Relaxed surfaces of LuCo3 (Pm-3m)

Miller indices refer to the conventional cell with roughly a = 3.8 Å. A slab's termination, or an adsorbate's site, needn't be the most stable one. Unless it was free, the lattice is the bulk crystal's, which may come from another functional.

A (310) slab (48 Co and 16 Lu atoms, net moment 64.7 μB), relaxed in r2SCAN with the first 28 atoms held:
64
Lattice="7.6249 0 0 0 12.0561 0 0 0 24.8849" pbc="T T F"
Lu 0 1.206 10.634
Lu 3.812 1.206 10.634
Co 0 7.234 10.634
Co 3.812 7.234 10.634
Co 1.906 5.425 11.237
Co 5.719 5.425 11.237
Co 1.906 11.453 11.237
Co 5.719 11.453 11.237
Co 0 3.617 11.84
Co 3.812 3.617 11.84
Lu 0 9.645 11.84
Lu 3.812 9.645 11.84
Co 1.906 1.808 12.442
Co 5.719 1.808 12.442
Co 1.906 7.836 12.442
Co 5.719 7.836 12.442
Co 0 0 13.045
Co 3.812 0 13.045
Lu 0 6.028 13.045
Lu 3.812 6.028 13.045
Co 1.906 4.22 13.648
Co 5.719 4.22 13.648
Co 1.906 10.248 13.648
Co 5.719 10.248 13.648
Lu 0 2.411 14.251
Lu 3.812 2.411 14.251
Co 0 8.439 14.251
Co 3.812 8.439 14.251
Co 0 0.979 7.924
Co 3.813 0.979 7.924
Lu 0 8.432 8.109
Lu 3.813 8.432 8.109
Co 1.906 2.188 8.623
Co 5.719 2.187 8.623
Co 1.906 11.901 8.9
Co 5.719 11.9 8.9
Lu 0 4.696 9.193
Lu 3.813 4.696 9.193
Co 0 10.775 9.331
Co 3.812 10.775 9.331
Co 1.906 6.984 9.579
Co 5.719 6.985 9.58
Co 1.906 9.294 9.784
Co 5.719 9.295 9.784
Co 1.906 3.268 10.656
Co 5.719 3.267 10.656
Co 1.906 0.349 14.229
Co 5.719 0.349 14.229
Co 1.906 6.378 15.101
Co 5.719 6.378 15.101
Co 1.906 8.688 15.305
Co 5.719 8.689 15.305
Co 0 4.898 15.554
Co 3.813 4.898 15.554
Lu 0 10.977 15.692
Lu 3.812 10.977 15.692
Co 1.906 3.773 15.984
Co 5.719 3.772 15.985
Co 1.906 1.429 16.261
Co 5.719 1.429 16.262
Lu 0 7.241 16.776
Lu 3.812 7.241 16.776
Co 0 2.638 16.961
Co 3.812 2.638 16.961

A (310) slab with H2O added as an adsorbate (48 Co, 2 H, 16 Lu and 1 O atoms, net moment 65.2 μB), relaxed in r2SCAN with the first 34 atoms held:
67
Lattice="7.6249 0 0 0 12.0561 0 0 0 24.8849" pbc="T T F"
Co 0 0.979 6.674
Co 3.813 0.979 6.674
Lu 0 8.432 6.859
Lu 3.813 8.432 6.859
Co 1.906 2.188 7.373
Co 5.719 2.187 7.373
Co 1.906 11.901 7.65
Co 5.719 11.9 7.65
Lu 0 4.696 7.943
Lu 3.813 4.696 7.943
Co 0 10.775 8.081
Co 3.812 10.775 8.081
Co 1.906 6.984 8.329
Co 5.719 6.985 8.33
Co 1.906 9.294 8.534
Co 5.719 9.295 8.534
Lu 0 1.206 9.384
Lu 3.812 1.206 9.384
Co 1.906 3.268 9.406
Co 5.719 3.267 9.406
Co 0 7.234 9.384
Co 3.812 7.234 9.384
Co 1.906 5.425 9.987
Co 5.719 5.425 9.987
Co 1.906 11.453 9.987
Co 5.719 11.453 9.987
Co 0 3.617 10.59
Co 3.812 3.617 10.59
Lu 0 9.645 10.59
Lu 3.812 9.645 10.59
Co 1.906 1.808 11.192
Co 5.719 1.808 11.192
Co 1.906 7.836 11.192
Co 5.719 7.836 11.192
Lu 0.013 5.972 11.849
Lu 3.799 5.972 11.849
Co 0.006 11.961 11.775
Co 3.807 11.961 11.775
Co 1.906 4.06 12.211
Co 5.719 4.061 12.202
Co 5.719 10.161 12.448
Co 1.906 10.138 12.481
Co 1.906 0.269 12.977
Co 5.719 0.279 12.968
Co 0.011 8.345 13.048
Co 3.801 8.345 13.048
Lu 0.006 2.306 13.067
Lu 3.807 2.306 13.067
Co 5.719 6.286 13.825
Co 1.906 6.26 13.928
Co 1.906 8.568 14.135
Co 5.719 8.598 14.076
Co 3.825 4.817 14.299
Co 7.612 4.817 14.299
Lu 3.819 10.883 14.453
Lu 7.618 10.883 14.453
Co 1.906 3.685 14.683
Co 5.719 3.668 14.674
Co 5.719 1.341 15.03
Co 1.906 1.358 15.033
Lu 3.883 7.146 15.598
Lu 7.554 7.146 15.598
Co 3.824 2.594 15.718
Co 7.613 2.594 15.718
H 5.715 5.299 16.527
O 5.714 6.118 17.118
H 5.712 5.785 18.027

A (310) slab with H2O added as an adsorbate (48 Co, 2 H, 16 Lu and 1 O atoms, net moment 65.2 μB), relaxed in r2SCAN with the first 34 atoms held:
67
Lattice="7.6249 0 0 0 12.0561 0 0 0 24.8849" pbc="T T F"
Co 0 0.979 6.674
Co 3.813 0.979 6.674
Lu 0 8.432 6.859
Lu 3.813 8.432 6.859
Co 1.906 2.188 7.373
Co 5.719 2.187 7.373
Co 1.906 11.901 7.65
Co 5.719 11.9 7.65
Lu 0 4.696 7.943
Lu 3.813 4.696 7.943
Co 0 10.775 8.081
Co 3.812 10.775 8.081
Co 1.906 6.984 8.329
Co 5.719 6.985 8.33
Co 1.906 9.294 8.534
Co 5.719 9.295 8.534
Lu 0 1.206 9.384
Lu 3.812 1.206 9.384
Co 1.906 3.268 9.406
Co 5.719 3.267 9.406
Co 0 7.234 9.384
Co 3.812 7.234 9.384
Co 1.906 5.425 9.987
Co 5.719 5.425 9.987
Co 1.906 11.453 9.987
Co 5.719 11.453 9.987
Co 0 3.617 10.59
Co 3.812 3.617 10.59
Lu 0 9.645 10.59
Lu 3.812 9.645 10.59
Co 1.906 1.808 11.192
Co 5.719 1.808 11.192
Co 1.906 7.836 11.192
Co 5.719 7.836 11.192
Lu 3.813 5.974 11.848
Co 3.814 11.958 11.772
Co 7.624 11.96 11.773
Lu -0.001 5.97 11.857
Co 1.907 4.06 12.209
Co 5.718 4.06 12.209
Co 1.907 10.145 12.464
Co 5.718 10.143 12.467
Co 1.906 0.271 12.966
Co 5.72 0.27 12.968
Co 3.815 8.347 13.039
Co 7.623 8.35 13.035
Lu 0.002 2.306 13.071
Lu 3.813 2.299 13.06
Co 1.912 6.258 13.89
Co 5.712 6.253 13.895
Co 1.909 8.572 14.095
Co 5.716 8.571 14.105
Co 0.005 4.803 14.307
Co 3.813 4.796 14.281
Lu 0.002 10.883 14.447
Lu 3.811 10.882 14.45
Co 1.911 3.67 14.704
Co 5.719 3.667 14.689
Co 1.904 1.332 15.027
Co 5.726 1.337 15.028
Lu 3.798 7.126 15.617
Lu 7.624 7.154 15.55
Co 0.003 2.579 15.729
Co 3.807 2.555 15.703
H 2.955 4.993 16.941
O 3.31 5.747 17.479
H 4.014 5.342 18.002

A (310) slab with NH3 added as an adsorbate (48 Co, 3 H, 16 Lu and 1 N atoms, net moment 65.2 μB), relaxed in r2SCAN with the first 34 atoms held:
68
Lattice="7.6249 0 0 0 12.0561 0 0 0 24.8849" pbc="T T F"
Co 0 0.979 6.674
Co 3.813 0.979 6.674
Lu 0 8.432 6.859
Lu 3.813 8.432 6.859
Co 1.906 2.188 7.373
Co 5.719 2.187 7.373
Co 1.906 11.901 7.65
Co 5.719 11.9 7.65
Lu 0 4.696 7.943
Lu 3.813 4.696 7.943
Co 0 10.775 8.081
Co 3.812 10.775 8.081
Co 1.906 6.984 8.329
Co 5.719 6.985 8.33
Co 1.906 9.294 8.534
Co 5.719 9.295 8.534
Lu 0 1.206 9.384
Lu 3.812 1.206 9.384
Co 1.906 3.268 9.406
Co 5.719 3.267 9.406
Co 0 7.234 9.384
Co 3.812 7.234 9.384
Co 1.906 5.425 9.987
Co 5.719 5.425 9.987
Co 1.906 11.453 9.987
Co 5.719 11.453 9.987
Co 0 3.617 10.59
Co 3.812 3.617 10.59
Lu 0 9.645 10.59
Lu 3.812 9.645 10.59
Co 1.906 1.808 11.192
Co 5.719 1.808 11.192
Co 1.906 7.836 11.192
Co 5.719 7.836 11.192
Lu 3.813 5.974 11.847
Co -0.001 11.96 11.772
Co 3.813 11.957 11.772
Lu 0 5.97 11.857
Co 1.907 4.059 12.21
Co 5.718 4.06 12.21
Co 1.908 10.144 12.465
Co 5.717 10.144 12.465
Co 1.905 0.27 12.965
Co 5.72 0.271 12.966
Co 3.812 8.346 13.041
Co 0.001 8.352 13.032
Lu 0 2.307 13.071
Lu 3.813 2.298 13.062
Co 1.913 6.257 13.887
Co 5.713 6.255 13.888
Co 1.91 8.575 14.103
Co 5.716 8.573 14.101
Co 0 4.804 14.31
Co 3.812 4.793 14.275
Lu 0 10.888 14.448
Lu 3.812 10.883 14.452
Co 1.909 3.668 14.697
Co 5.716 3.668 14.694
Co 1.901 1.333 15.027
Co 5.724 1.334 15.027
Lu 0.001 7.163 15.54
Lu 3.813 7.106 15.62
Co 3.812 2.547 15.704
Co 0 2.577 15.728
H 3.044 5.144 17.553
H 4.648 5.185 17.583
N 3.828 5.784 17.688
H 3.802 6.115 18.647

A (310) slab (48 Co and 16 Lu atoms, net moment 65.2 μB), relaxed in r2SCAN with the first 34 atoms held:
64
Lattice="7.6249 0 0 0 12.0561 0 0 0 24.8849" pbc="T T F"
Co 0 0.979 6.674
Co 3.813 0.979 6.674
Lu 0 8.432 6.859
Lu 3.813 8.432 6.859
Co 1.906 2.188 7.373
Co 5.719 2.187 7.373
Co 1.906 11.901 7.65
Co 5.719 11.9 7.65
Lu 0 4.696 7.943
Lu 3.813 4.696 7.943
Co 0 10.775 8.081
Co 3.812 10.775 8.081
Co 1.906 6.984 8.329
Co 5.719 6.985 8.33
Co 1.906 9.294 8.534
Co 5.719 9.295 8.534
Lu 0 1.206 9.384
Lu 3.812 1.206 9.384
Co 1.906 3.268 9.406
Co 5.719 3.267 9.406
Co 0 7.234 9.384
Co 3.812 7.234 9.384
Co 1.906 5.425 9.987
Co 5.719 5.425 9.987
Co 1.906 11.453 9.987
Co 5.719 11.453 9.987
Co 0 3.617 10.59
Co 3.812 3.617 10.59
Lu 0 9.645 10.59
Lu 3.812 9.645 10.59
Co 1.906 1.808 11.192
Co 5.719 1.808 11.192
Co 1.906 7.836 11.192
Co 5.719 7.836 11.192
Lu 0 5.97 11.85
Lu 3.812 5.971 11.849
Co 0 11.959 11.772
Co 3.812 11.958 11.771
Co 1.906 4.06 12.211
Co 5.719 4.06 12.211
Co 1.907 10.141 12.465
Co 5.718 10.141 12.465
Co 1.906 0.268 12.963
Co 5.719 0.268 12.963
Co 0 8.345 13.04
Co 3.812 8.345 13.04
Lu 0 2.303 13.068
Lu 3.812 2.302 13.068
Co 1.906 6.254 13.88
Co 5.719 6.254 13.88
Co 1.906 8.572 14.103
Co 5.719 8.572 14.103
Co 0 4.8 14.292
Co 3.813 4.8 14.292
Lu 0 10.888 14.448
Lu 3.813 10.888 14.449
Co 1.906 3.671 14.692
Co 5.719 3.671 14.691
Co 1.906 1.337 15.022
Co 5.719 1.337 15.021
Lu 0 7.138 15.555
Lu 3.813 7.135 15.555
Co 0 2.566 15.721
Co 3.812 2.564 15.719
